Relaxed structures from a DFT study of the fcc Rh(111) / 7.1 S atoms per nm² / fcc Rh(111) junction

They can include metastable forms and reference structures, such as a clean host or a free molecule. Learned potentials proposed many of the starting structures, and made any amorphous part.

The stack (Rh86S4), relaxed in r2SCAN under constraints:
90
Lattice="8.0623 0 0 -4.0312 6.9822 0 0 0 34" pbc="T T F"
Rh 0 1.552 6.5
Rh 2.687 1.552 6.5
Rh 5.375 1.552 6.5
Rh -1.344 3.879 6.5
Rh 1.344 3.879 6.5
Rh 4.031 3.879 6.5
Rh -2.687 6.206 6.5
Rh 0 6.206 6.5
Rh 2.687 6.206 6.5
Rh 1.344 0.776 8.694
Rh 4.031 0.776 8.694
Rh 6.719 0.776 8.694
Rh 0 3.103 8.694
Rh 2.687 3.103 8.694
Rh 5.375 3.103 8.694
Rh -1.344 5.431 8.694
Rh 1.344 5.431 8.694
Rh 4.031 5.431 8.694
Rh 2.687 0.006 10.85
Rh 0 0.004 10.863
Rh 5.375 0.004 10.863
Rh 1.344 2.33 10.856
Rh 4.031 2.33 10.855
Rh 6.719 2.315 10.869
Rh -2.687 4.655 10.855
Rh 0 4.655 10.855
Rh 2.687 4.661 10.856
Rh 2.687 1.546 13.028
Rh -1.343 3.848 13.048
Rh 1.347 3.898 13.045
Rh 4.028 3.897 13.045
Rh -2.675 6.177 13.04
Rh -0.012 6.178 13.04
Rh 2.687 6.227 13.05
Rh 0.065 1.549 13.109
Rh 5.309 1.549 13.105
Rh 6.713 1.581 15.348
S 2.68 6.193 15.35
S 0.995 1.558 15.354
S 4.374 1.558 15.354
Rh 2.685 3.136 15.356
S -1.351 3.956 15.356
Rh 0.676 5.06 15.354
Rh 4.686 5.063 15.354
Rh -1.346 6.953 15.356
Rh 0.066 1.554 17.594
Rh 5.309 1.554 17.598
Rh 2.688 1.549 17.692
Rh -1.342 3.855 17.666
Rh 1.349 3.898 17.665
Rh 4.028 3.897 17.666
Rh -2.675 6.182 17.671
Rh -0.011 6.182 17.672
Rh 2.688 6.228 17.659
Rh 0.002 0.008 19.834
Rh 5.374 0.008 19.834
Rh 1.344 2.328 19.848
Rh 4.032 2.328 19.849
Rh 6.719 2.312 19.825
Rh -2.685 4.654 19.845
Rh -0.001 4.655 19.845
Rh 2.688 4.663 19.838
Rh 2.688 0.005 19.856
Rh 1.343 0.777 22.046
Rh 4.034 0.777 22.047
Rh 6.719 0.776 22.036
Rh 0.002 3.104 22.031
Rh 5.375 3.104 22.031
Rh -1.343 5.43 22.05
Rh 1.347 5.429 22.034
Rh 4.03 5.429 22.033
Rh 2.688 3.105 22.051
Rh 0.001 1.552 24.213
Rh 2.688 1.552 24.213
Rh 5.376 1.552 24.213
Rh -1.343 3.879 24.213
Rh 1.344 3.879 24.213
Rh 4.032 3.879 24.213
Rh -2.687 6.206 24.213
Rh 0.001 6.206 24.213
Rh 2.688 6.206 24.213
Rh 0.001 0 26.407
Rh 2.688 0 26.407
Rh 5.376 0 26.407
Rh -1.343 2.327 26.407
Rh 1.344 2.327 26.407
Rh 4.032 2.327 26.407
Rh -2.687 4.655 26.407
Rh 0.001 4.655 26.407
Rh 2.688 4.655 26.407

The stack (Rh86S4), relaxed in r2SCAN under constraints:
90
Lattice="8.0623 0 0 -4.0312 6.9822 0 0 0 34" pbc="T T F"
Rh 0 1.552 6.5
Rh 2.687 1.552 6.5
Rh 5.375 1.552 6.5
Rh -1.344 3.879 6.5
Rh 1.344 3.879 6.5
Rh 4.031 3.879 6.5
Rh -2.687 6.206 6.5
Rh 0 6.206 6.5
Rh 2.687 6.206 6.5
Rh 1.344 0.776 8.694
Rh 4.031 0.776 8.694
Rh 6.719 0.776 8.694
Rh 0 3.103 8.694
Rh 2.687 3.103 8.694
Rh 5.375 3.103 8.694
Rh -1.344 5.431 8.694
Rh 1.344 5.431 8.694
Rh 4.031 5.431 8.694
Rh 4.026 2.331 10.838
Rh 0.002 0.01 10.87
Rh 2.682 0.004 10.861
Rh -1.334 2.329 10.855
Rh 1.337 2.335 10.865
Rh 0.001 4.657 10.852
Rh 2.686 4.658 10.856
Rh 5.371 4.651 10.863
Rh 1.351 6.971 10.854
Rh 2.67 1.529 13.046
Rh 5.355 1.542 12.99
Rh 4.023 3.9 13.042
Rh -0.018 6.159 13.043
Rh -1.328 3.855 13.083
Rh 1.335 3.895 13.055
Rh -2.691 6.156 13.056
Rh 2.687 6.201 13.087
Rh 0.021 1.539 13.187
S 4.136 1.528 14.93
S 0.847 1.536 15.362
Rh 6.38 1.535 15.426
Rh 2.564 3.112 15.38
S -1.692 3.896 15.365
Rh 0.401 4.938 15.393
Rh 4.426 5.119 15.393
S 2.343 6.166 15.362
Rh -1.477 6.93 15.388
Rh 0.085 1.536 17.535
Rh -1.247 3.854 17.639
Rh 2.767 6.191 17.639
Rh 2.779 1.533 17.685
Rh 4.094 3.846 17.693
Rh 1.419 3.877 17.679
Rh -2.61 6.161 17.686
Rh 0.055 6.205 17.696
Rh 5.414 1.535 17.793
Rh 1.411 2.313 19.849
Rh -1.259 2.312 19.859
Rh 4.089 2.318 19.892
Rh -2.61 4.633 19.854
Rh 0.072 4.645 19.869
Rh 2.761 4.646 19.858
Rh -3.955 6.979 19.851
Rh -1.276 6.968 19.866
Rh 1.426 6.954 19.866
Rh 0.069 3.085 22.044
Rh 1.419 0.762 22.058
Rh 4.106 0.756 22.073
Rh 6.795 0.759 22.058
Rh 2.753 3.089 22.075
Rh 5.442 3.087 22.062
Rh -1.274 5.414 22.069
Rh 1.424 5.413 22.058
Rh 4.109 5.412 22.052
Rh 0.073 1.534 24.234
Rh 2.761 1.534 24.234
Rh 5.448 1.534 24.234
Rh -1.271 3.862 24.234
Rh 1.417 3.862 24.234
Rh 4.104 3.862 24.234
Rh -2.614 6.189 24.234
Rh 0.073 6.189 24.234
Rh 2.761 6.189 24.234
Rh -1.271 2.31 26.429
Rh 1.417 2.31 26.429
Rh 4.104 2.31 26.429
Rh -2.614 4.637 26.429
Rh 0.073 4.637 26.429
Rh 2.761 4.637 26.429
Rh -3.958 6.965 26.429
Rh -1.271 6.965 26.429
Rh 1.417 6.965 26.429

The stack (Rh86S4), relaxed in r2SCAN under constraints:
90
Lattice="8.0623 0 0 -4.0312 6.9822 0 0 0 34" pbc="T T F"
Rh 0 1.552 6.5
Rh 2.687 1.552 6.5
Rh 5.375 1.552 6.5
Rh -1.344 3.879 6.5
Rh 1.344 3.879 6.5
Rh 4.031 3.879 6.5
Rh -2.687 6.206 6.5
Rh 0 6.206 6.5
Rh 2.687 6.206 6.5
Rh 1.344 0.776 8.694
Rh 4.031 0.776 8.694
Rh 6.719 0.776 8.694
Rh 0 3.103 8.694
Rh 2.687 3.103 8.694
Rh 5.375 3.103 8.694
Rh -1.344 5.431 8.694
Rh 1.344 5.431 8.694
Rh 4.031 5.431 8.694
Rh 1.345 2.327 10.855
Rh 4.04 2.333 10.871
Rh 6.715 2.325 10.864
Rh -0.007 4.65 10.855
Rh 2.686 4.654 10.855
Rh 5.371 4.653 10.863
Rh -1.344 6.981 10.854
Rh 1.342 6.981 10.854
Rh 4.026 6.98 10.85
Rh 0.033 1.555 13.042
Rh 2.714 1.566 13.048
Rh -1.36 3.871 13.05
Rh 1.328 3.874 13.043
Rh -2.668 6.234 13.043
Rh -0.012 6.194 13.044
Rh 2.696 6.211 13.027
Rh 5.41 1.497 13.107
Rh 3.999 3.937 13.107
Rh 4.699 2.716 15.348
Rh 1.32 5.421 15.341
Rh 0.03 0.018 15.375
S 5.878 0.693 15.353
S 2.645 1.532 15.358
Rh 0.67 2.72 15.353
S -1.309 3.903 15.35
S 3.536 4.746 15.356
Rh -1.342 6.21 15.354
Rh 5.422 1.503 17.597
Rh 4.013 3.943 17.6
Rh 0.028 1.564 17.67
Rh 2.719 1.569 17.661
Rh -1.349 3.875 17.667
Rh 1.327 3.883 17.67
Rh -2.663 6.224 17.67
Rh -0.004 6.189 17.668
Rh 2.695 6.21 17.692
Rh 1.365 0.788 19.84
Rh 4.052 0.786 19.835
Rh 6.732 0.783 19.85
Rh 0.013 3.112 19.848
Rh 2.706 3.116 19.835
Rh 5.377 3.104 19.823
Rh -1.33 5.438 19.847
Rh 4.045 5.438 19.85
Rh 1.361 5.441 19.856
Rh 2.701 0.011 22.035
Rh 5.391 0.011 22.048
Rh -1.327 2.336 22.031
Rh 1.359 2.335 22.035
Rh 4.048 2.338 22.037
Rh -2.674 4.667 22.031
Rh 2.704 4.665 22.048
Rh 0.017 0.011 22.052
Rh 0.014 4.664 22.052
Rh 0.015 1.561 24.214
Rh 2.702 1.561 24.214
Rh 5.39 1.561 24.214
Rh -1.329 3.889 24.214
Rh 1.358 3.889 24.214
Rh 4.046 3.889 24.214
Rh -2.673 6.216 24.214
Rh 0.015 6.216 24.214
Rh 2.702 6.216 24.214
Rh 1.358 0.785 26.408
Rh 4.046 0.785 26.408
Rh 6.733 0.785 26.408
Rh 0.015 3.113 26.408
Rh 2.702 3.113 26.408
Rh 5.39 3.113 26.408
Rh -1.329 5.44 26.408
Rh 1.358 5.44 26.408
Rh 4.046 5.44 26.408

The stack (Rh87S4), relaxed in r2SCAN under constraints:
91
Lattice="8.0623 0 0 -4.0312 6.9822 0 0 0 34" pbc="T T F"
Rh 0 1.552 6.5
Rh 2.687 1.552 6.5
Rh 5.375 1.552 6.5
Rh -1.344 3.879 6.5
Rh 1.344 3.879 6.5
Rh 4.031 3.879 6.5
Rh -2.687 6.206 6.5
Rh 0 6.206 6.5
Rh 2.687 6.206 6.5
Rh 1.344 0.776 8.694
Rh 4.031 0.776 8.694
Rh 6.719 0.776 8.694
Rh 0 3.103 8.694
Rh 2.687 3.103 8.694
Rh 5.375 3.103 8.694
Rh -1.344 5.431 8.694
Rh 1.344 5.431 8.694
Rh 4.031 5.431 8.694
Rh 5.374 0.002 10.832
Rh -1.331 2.335 10.84
Rh 4.032 2.335 10.822
Rh 8.061 -0.001 10.872
Rh 1.338 2.331 10.856
Rh -2.673 4.656 10.869
Rh -0.007 4.654 10.87
Rh 2.688 4.662 10.871
Rh -1.343 6.966 10.86
Rh 2.651 1.542 13.037
Rh 5.382 1.614 12.982
Rh -0.011 1.561 13.057
Rh 1.309 3.866 13.067
Rh 4.029 3.923 13.052
Rh -0.05 6.176 13.078
Rh 2.713 6.204 13.109
Rh -1.324 3.889 13.202
Rh -2.69 6.218 13.156
S 5.237 0.206 14.681
S 3.119 2.85 14.839
S -0.821 3.681 15.438
S -2.865 6.53 15.418
Rh 7.214 0.572 15.544
Rh 1.042 2.419 15.527
Rh 3.191 0.545 15.604
Rh 5.227 2.572 15.618
Rh 0.893 5.17 15.608
Rh 3.629 4.879 15.65
Rh -1.454 3.717 17.717
Rh -2.802 6.017 17.709
Rh 2.537 6.034 17.83
Rh 5.25 1.35 17.919
Rh -0.088 1.406 17.89
Rh 2.531 1.414 17.948
Rh 1.236 3.722 17.893
Rh 3.932 3.66 17.914
Rh -0.138 6.062 17.888
Rh 6.594 2.162 20.033
Rh -0.14 4.474 20.04
Rh 2.57 4.48 20.046
Rh 5.258 4.483 20.032
Rh -1.494 6.797 20.043
Rh 1.217 6.791 20.046
Rh 3.909 6.802 20.02
Rh 3.91 2.141 20.071
Rh 1.207 2.16 20.084
Rh 6.581 0.588 22.233
Rh 5.243 2.917 22.247
Rh -1.481 5.25 22.228
Rh 3.898 5.253 22.242
Rh 1.203 0.597 22.252
Rh 3.895 0.583 22.259
Rh -0.143 2.924 22.252
Rh 2.566 2.925 22.255
Rh 1.21 5.243 22.256
Rh -0.133 1.371 24.42
Rh 2.555 1.371 24.42
Rh 5.242 1.371 24.42
Rh -1.476 3.698 24.42
Rh 1.211 3.698 24.42
Rh 3.899 3.698 24.42
Rh -2.82 6.026 24.42
Rh -0.133 6.026 24.42
Rh 2.555 6.026 24.42
Rh 1.211 2.147 26.614
Rh 3.899 2.147 26.614
Rh 6.586 2.147 26.614
Rh -0.133 4.474 26.614
Rh 2.555 4.474 26.614
Rh 5.242 4.474 26.614
Rh -1.476 6.801 26.614
Rh 1.211 6.801 26.614
Rh 3.899 6.801 26.614

The stack (Rh86S4), relaxed in r2SCAN under constraints:
90
Lattice="8.0623 0 0 -4.0312 6.9822 0 0 0 34" pbc="T T F"
Rh 0 1.552 6.5
Rh 2.687 1.552 6.5
Rh 5.375 1.552 6.5
Rh -1.344 3.879 6.5
Rh 1.344 3.879 6.5
Rh 4.031 3.879 6.5
Rh -2.687 6.206 6.5
Rh 0 6.206 6.5
Rh 2.687 6.206 6.5
Rh 1.344 0.776 8.694
Rh 4.031 0.776 8.694
Rh 6.719 0.776 8.694
Rh 0 3.103 8.694
Rh 2.687 3.103 8.694
Rh 5.375 3.103 8.694
Rh -1.344 5.431 8.694
Rh 1.344 5.431 8.694
Rh 4.031 5.431 8.694
Rh 2.692 0.001 10.849
Rh 1.346 2.321 10.85
Rh -0.016 4.647 10.849
Rh 2.689 4.641 10.849
Rh 4.032 6.977 10.846
Rh 5.375 0 10.855
Rh 4.042 2.323 10.891
Rh 6.71 2.324 10.875
Rh 5.369 4.641 10.859
Rh 0.032 1.538 13.027
Rh 1.34 3.887 12.997
Rh -2.671 6.203 13.008
Rh -0.001 6.181 13.018
Rh 2.694 6.194 13.006
Rh 2.677 1.54 13.095
Rh -1.364 3.832 13.112
Rh 4.041 3.917 13.149
Rh 5.404 1.498 13.159
S 5.844 0.685 15.317
S 2.404 0.849 15.314
Rh 4.052 2.353 15.316
Rh 1.115 2.689 15.322
S -0.954 3.466 15.312
S 3.627 4.688 15.317
Rh 1.436 5.408 15.322
Rh -1.29 5.67 15.321
Rh -3.972 6.943 15.32
Rh 2.673 1.543 17.541
Rh 5.403 1.499 17.477
Rh -1.365 3.837 17.519
Rh 4.041 3.921 17.487
Rh 0.029 1.539 17.612
Rh 1.34 3.892 17.646
Rh -2.67 6.207 17.631
Rh 0.002 6.186 17.621
Rh 2.696 6.2 17.638
Rh 4.043 2.327 19.729
Rh 6.709 2.325 19.749
Rh 2.691 0.009 19.779
Rh 5.375 0.006 19.775
Rh 1.346 2.323 19.783
Rh 2.695 4.644 19.78
Rh 5.369 4.64 19.768
Rh -0.017 4.651 19.774
Rh -4.031 6.981 19.788
Rh 1.345 0.779 21.982
Rh 4.034 0.775 21.964
Rh 6.718 0.782 21.979
Rh -0.006 3.111 21.963
Rh 2.687 3.106 21.964
Rh 5.375 3.106 21.96
Rh -1.346 5.435 21.968
Rh 1.344 5.433 21.967
Rh 4.028 5.434 21.974
Rh 0 1.553 24.141
Rh 2.687 1.553 24.141
Rh 5.374 1.553 24.141
Rh -1.344 3.88 24.141
Rh 1.343 3.88 24.141
Rh 4.031 3.88 24.141
Rh -2.688 6.208 24.141
Rh 0 6.208 24.141
Rh 2.687 6.208 24.141
Rh 0 0.001 26.336
Rh 2.687 0.001 26.336
Rh 5.374 0.001 26.336
Rh -1.344 2.329 26.336
Rh 1.343 2.329 26.336
Rh 4.031 2.329 26.336
Rh -2.688 4.656 26.336
Rh 0 4.656 26.336
Rh 2.687 4.656 26.336

The stack (Rh86S4), relaxed in r2SCAN under constraints:
90
Lattice="8.0623 0 0 -4.0312 6.9822 0 0 0 34" pbc="T T F"
Rh 0 1.552 6.5
Rh 2.687 1.552 6.5
Rh 5.375 1.552 6.5
Rh -1.344 3.879 6.5
Rh 1.344 3.879 6.5
Rh 4.031 3.879 6.5
Rh -2.687 6.206 6.5
Rh 0 6.206 6.5
Rh 2.687 6.206 6.5
Rh 1.344 0.776 8.694
Rh 4.031 0.776 8.694
Rh 6.719 0.776 8.694
Rh 0 3.103 8.694
Rh 2.687 3.103 8.694
Rh 5.375 3.103 8.694
Rh -1.344 5.431 8.694
Rh 1.344 5.431 8.694
Rh 4.031 5.431 8.694
Rh 1.357 2.332 10.832
Rh 4.031 2.329 10.837
Rh 6.706 2.332 10.832
Rh 4.031 6.976 10.824
Rh 0 4.644 10.898
Rh -2.678 4.654 10.873
Rh 2.678 4.654 10.873
Rh -1.341 6.974 10.872
Rh 1.341 6.974 10.872
Rh 0 1.657 12.939
Rh 2.716 1.558 13.026
Rh 5.346 1.559 13.026
Rh 4.031 3.851 13.002
Rh -2.646 6.213 13.075
Rh 2.646 6.213 13.075
Rh -1.391 3.903 13.213
Rh 1.391 3.903 13.213
Rh 0 6.18 13.169
S 0 0.281 14.645
Rh 4.031 2.416 15.386
Rh 0 2.607 15.433
S -2.123 3.713 15.381
S 2.123 3.714 15.381
Rh 4.031 5.15 15.448
S 0 6.562 15.397
Rh 2.019 0.576 15.477
Rh 6.043 0.576 15.477
Rh -1.371 3.775 17.551
Rh 1.371 3.775 17.55
Rh 0 6.049 17.6
Rh 0 1.4 17.733
Rh -2.695 6.11 17.721
Rh 2.696 6.11 17.721
Rh 2.722 1.444 17.779
Rh 5.341 1.444 17.779
Rh 4.031 3.763 17.781
Rh 1.338 2.214 19.876
Rh 4.031 2.216 19.942
Rh 6.725 2.214 19.876
Rh 0 4.521 19.852
Rh 2.665 4.529 19.883
Rh 5.397 4.529 19.883
Rh -1.329 6.852 19.89
Rh 1.329 6.852 19.89
Rh 4.031 6.85 19.885
Rh 1.337 0.642 22.08
Rh 4.031 0.648 22.1
Rh 6.725 0.642 22.08
Rh 0 2.975 22.081
Rh 2.674 2.981 22.097
Rh 5.389 2.981 22.097
Rh -1.343 5.307 22.078
Rh 1.344 5.307 22.078
Rh 4.031 5.294 22.097
Rh 0 1.425 24.259
Rh 2.688 1.425 24.259
Rh 5.375 1.425 24.259
Rh -1.344 3.753 24.259
Rh 1.344 3.753 24.259
Rh 4.031 3.753 24.259
Rh -2.687 6.08 24.259
Rh 0 6.08 24.259
Rh 2.688 6.08 24.259
Rh 1.344 2.201 26.453
Rh 4.031 2.201 26.453
Rh 6.719 2.201 26.453
Rh 0 4.529 26.453
Rh 2.688 4.529 26.453
Rh 5.375 4.529 26.453
Rh -1.344 6.856 26.453
Rh 1.344 6.856 26.453
Rh 4.031 6.856 26.453

The stack (Rh87S4), relaxed in r2SCAN under constraints:
91
Lattice="8.0623 0 0 -4.0312 6.9822 0 0 0 34" pbc="T T F"
Rh 0 1.552 6.5
Rh 2.687 1.552 6.5
Rh 5.375 1.552 6.5
Rh -1.344 3.879 6.5
Rh 1.344 3.879 6.5
Rh 4.031 3.879 6.5
Rh -2.687 6.206 6.5
Rh 0 6.206 6.5
Rh 2.687 6.206 6.5
Rh 1.344 0.776 8.694
Rh 4.031 0.776 8.694
Rh 6.719 0.776 8.694
Rh 0 3.103 8.694
Rh 2.687 3.103 8.694
Rh 5.375 3.103 8.694
Rh -1.344 5.431 8.694
Rh 1.344 5.431 8.694
Rh 4.031 5.431 8.694
Rh -0.002 0.002 10.863
Rh -1.342 2.328 10.864
Rh 1.346 2.326 10.857
Rh 4.032 2.328 10.883
Rh -2.687 4.654 10.86
Rh 0.001 4.653 10.864
Rh 2.685 4.654 10.863
Rh -1.345 6.979 10.883
Rh 1.348 6.979 10.881
Rh 2.697 1.547 13.069
Rh 5.363 1.547 13.069
Rh -0.009 1.561 13.065
Rh -1.35 3.883 13.061
Rh 1.331 3.884 13.064
Rh 4.027 3.887 13.067
Rh -2.696 6.206 13.067
Rh -0.001 6.221 13.071
Rh 2.697 6.201 13.081
Rh 1.323 0.785 15.204
Rh 6.716 0.772 15.228
Rh -0.005 3.107 15.247
Rh 2.669 3.117 15.205
Rh 5.371 3.103 15.218
Rh -1.344 5.436 15.219
Rh 1.348 5.437 15.228
Rh 4.059 5.416 15.306
Rh 4.021 0.783 15.372
Rh 1.416 2.286 17.534
Rh 6.652 2.348 17.494
Rh 3.954 3.401 17.507
Rh -0.045 4.704 17.496
Rh -2.312 6.513 17.507
Rh 1.549 6.867 17.481
S 3.493 1.088 17.636
S -0.268 0.503 18.181
S -2.209 4.381 18.201
S 2.126 4.647 18.183
Rh 3.823 0.9 19.93
Rh 1.16 0.9 20.001
Rh 6.508 0.899 20.012
Rh -0.179 3.21 19.997
Rh 2.491 3.207 20
Rh 5.17 3.201 20.022
Rh 3.839 5.546 20.032
Rh -1.526 5.565 20.022
Rh 1.135 5.557 20.014
Rh -0.199 1.673 22.216
Rh 2.499 1.664 22.222
Rh 5.169 1.664 22.226
Rh -1.534 3.993 22.227
Rh 1.141 3.996 22.216
Rh 3.834 3.983 22.224
Rh -2.872 6.33 22.225
Rh -0.197 6.334 22.227
Rh 2.48 6.329 22.225
Rh 2.494 0.116 24.383
Rh 5.181 0.116 24.383
Rh 7.869 0.116 24.383
Rh 1.15 2.443 24.383
Rh 3.838 2.443 24.383
Rh 6.525 2.443 24.383
Rh -0.193 4.77 24.383
Rh 2.494 4.77 24.383
Rh 5.181 4.77 24.383
Rh 1.15 0.891 26.578
Rh 3.838 0.891 26.578
Rh 6.525 0.891 26.578
Rh -0.193 3.219 26.578
Rh 2.494 3.219 26.578
Rh 5.181 3.219 26.578
Rh -1.537 5.546 26.578
Rh 1.15 5.546 26.578
Rh 3.838 5.546 26.578

The stack (Rh87S4), relaxed in r2SCAN under constraints:
91
Lattice="8.0623 0 0 -4.0312 6.9822 0 0 0 34" pbc="T T F"
Rh 0 1.552 6.5
Rh 2.687 1.552 6.5
Rh 5.375 1.552 6.5
Rh -1.344 3.879 6.5
Rh 1.344 3.879 6.5
Rh 4.031 3.879 6.5
Rh -2.687 6.206 6.5
Rh 0 6.206 6.5
Rh 2.687 6.206 6.5
Rh 1.344 0.776 8.694
Rh 4.031 0.776 8.694
Rh 6.719 0.776 8.694
Rh 0 3.103 8.694
Rh 2.687 3.103 8.694
Rh 5.375 3.103 8.694
Rh -1.344 5.431 8.694
Rh 1.344 5.431 8.694
Rh 4.031 5.431 8.694
Rh 0.009 0.003 10.837
Rh 5.389 0.009 10.85
Rh 2.703 4.663 10.85
Rh 2.682 0.013 10.857
Rh -1.333 2.331 10.861
Rh 1.353 2.315 10.856
Rh 4.035 2.329 10.878
Rh -0.012 4.647 10.865
Rh -2.678 4.662 10.861
Rh 1.369 3.869 13.015
Rh 0.002 6.235 13.016
Rh 0.017 1.557 13.054
Rh 5.357 1.552 13.068
Rh 4.023 3.864 13.068
Rh -2.676 6.218 13.056
Rh 2.724 6.229 13.064
Rh 2.75 1.589 13.181
Rh -1.353 3.875 13.207
S 1.459 5.495 14.778
S -0.552 2.448 15.023
S -2.193 5.292 15.033
Rh 5.188 2.995 15.45
S 3.135 1.809 15.453
Rh 1.117 0.64 15.611
Rh 6.348 0.573 15.578
Rh 3.662 5.204 15.579
Rh 1.408 3.44 15.683
Rh -0.342 6.483 15.683
Rh 3.747 2.161 17.701
Rh 6.443 2.176 17.821
Rh -0.235 4.516 17.798
Rh 5.109 4.489 17.82
Rh 3.751 6.818 17.842
Rh 1.057 2.152 17.927
Rh 2.426 4.502 17.903
Rh -1.638 6.818 17.927
Rh 1.085 6.83 17.903
Rh -0.289 1.387 20.035
Rh 2.433 1.403 20.034
Rh 5.097 1.407 20.024
Rh -1.605 3.726 19.996
Rh 1.069 3.726 20.041
Rh 3.769 3.706 20.022
Rh -2.972 6.035 20.036
Rh -0.27 6.042 20.04
Rh 2.416 6.047 20.05
Rh 1.074 0.62 22.235
Rh 3.763 0.62 22.219
Rh 6.449 0.62 22.238
Rh -0.273 2.943 22.234
Rh 2.419 2.949 22.219
Rh 5.111 2.95 22.215
Rh -1.618 5.273 22.234
Rh 1.073 5.274 22.245
Rh 3.763 5.274 22.238
Rh 1.073 2.17 24.406
Rh 3.761 2.17 24.406
Rh 6.448 2.17 24.406
Rh -0.271 4.497 24.406
Rh 2.417 4.497 24.406
Rh 5.104 4.497 24.406
Rh -1.614 6.825 24.406
Rh 1.073 6.825 24.406
Rh 3.761 6.825 24.406
Rh -0.271 1.394 26.6
Rh 2.417 1.394 26.6
Rh 5.104 1.394 26.6
Rh -1.614 3.722 26.6
Rh 1.073 3.722 26.6
Rh 3.761 3.722 26.6
Rh -2.958 6.049 26.6
Rh -0.271 6.049 26.6
Rh 2.417 6.049 26.6

The stack (Rh88S4), relaxed in r2SCAN under constraints:
92
Lattice="8.0623 0 0 -4.0312 6.9822 0 0 0 34" pbc="T T F"
Rh 0 1.552 6.5
Rh 2.687 1.552 6.5
Rh 5.375 1.552 6.5
Rh -1.344 3.879 6.5
Rh 1.344 3.879 6.5
Rh 4.031 3.879 6.5
Rh -2.687 6.206 6.5
Rh 0 6.206 6.5
Rh 2.687 6.206 6.5
Rh 1.344 0.776 8.694
Rh 4.031 0.776 8.694
Rh 6.719 0.776 8.694
Rh 0 3.103 8.694
Rh 2.687 3.103 8.694
Rh 5.375 3.103 8.694
Rh -1.344 5.431 8.694
Rh 1.344 5.431 8.694
Rh 4.031 5.431 8.694
Rh 0.003 0.002 10.871
Rh 5.375 0 10.875
Rh 1.343 2.328 10.867
Rh 4.028 2.329 10.872
Rh 6.712 2.329 10.875
Rh -2.687 4.655 10.864
Rh 0 4.651 10.871
Rh 2.693 4.659 10.874
Rh -1.342 6.976 10.874
Rh 2.692 1.548 13.055
Rh -0.006 1.55 13.056
Rh 5.367 1.555 13.068
Rh -1.348 3.882 13.08
Rh 1.346 3.889 13.054
Rh 4.036 3.885 13.079
Rh -2.685 6.202 13.08
Rh 0.002 6.199 13.068
Rh 2.695 6.214 13.069
Rh 1.345 0.796 15.21
Rh 0.016 3.095 15.208
Rh 2.672 3.098 15.208
Rh 4.016 0.758 15.252
Rh 6.709 0.8 15.252
Rh 5.364 3.108 15.276
Rh -1.342 5.422 15.278
Rh 1.368 5.432 15.251
Rh 4.04 5.438 15.276
Rh 5.168 1.565 17.523
Rh 1.342 2.332 17.546
Rh -1.134 3.617 17.51
Rh 3.707 3.823 17.514
Rh 0.089 6.013 17.526
Rh 2.807 6.376 17.523
Rh -2.568 6.52 17.516
S 3.089 1.018 18.188
S -0.666 1.47 18.194
S 1.614 4.498 18.194
S -2.683 4.655 18.718
Rh -0.03 1.542 20.302
Rh 2.716 1.513 20.302
Rh 5.361 1.531 20.292
Rh 4.004 3.843 20.327
Rh -1.297 3.857 20.326
Rh 1.366 3.903 20.3
Rh -2.689 6.244 20.329
Rh 0.027 6.187 20.294
Rh 2.692 6.222 20.294
Rh 1.351 2.319 22.491
Rh 4.041 2.321 22.524
Rh 6.719 2.312 22.53
Rh 0.003 4.649 22.523
Rh 2.691 4.656 22.529
Rh -1.327 6.97 22.53
Rh 1.35 6.974 22.511
Rh 4.036 6.968 22.523
Rh -2.681 4.646 22.552
Rh 1.351 0.768 24.686
Rh 4.038 0.768 24.686
Rh 6.725 0.768 24.686
Rh 0.007 3.095 24.686
Rh 2.694 3.095 24.686
Rh 5.382 3.095 24.686
Rh -1.337 5.423 24.686
Rh 1.351 5.423 24.686
Rh 4.038 5.423 24.686
Rh 0.007 1.544 26.881
Rh 2.694 1.544 26.881
Rh 5.382 1.544 26.881
Rh -1.337 3.871 26.881
Rh 1.351 3.871 26.881
Rh 4.038 3.871 26.881
Rh -2.681 6.199 26.881
Rh 0.007 6.199 26.881
Rh 2.694 6.199 26.881
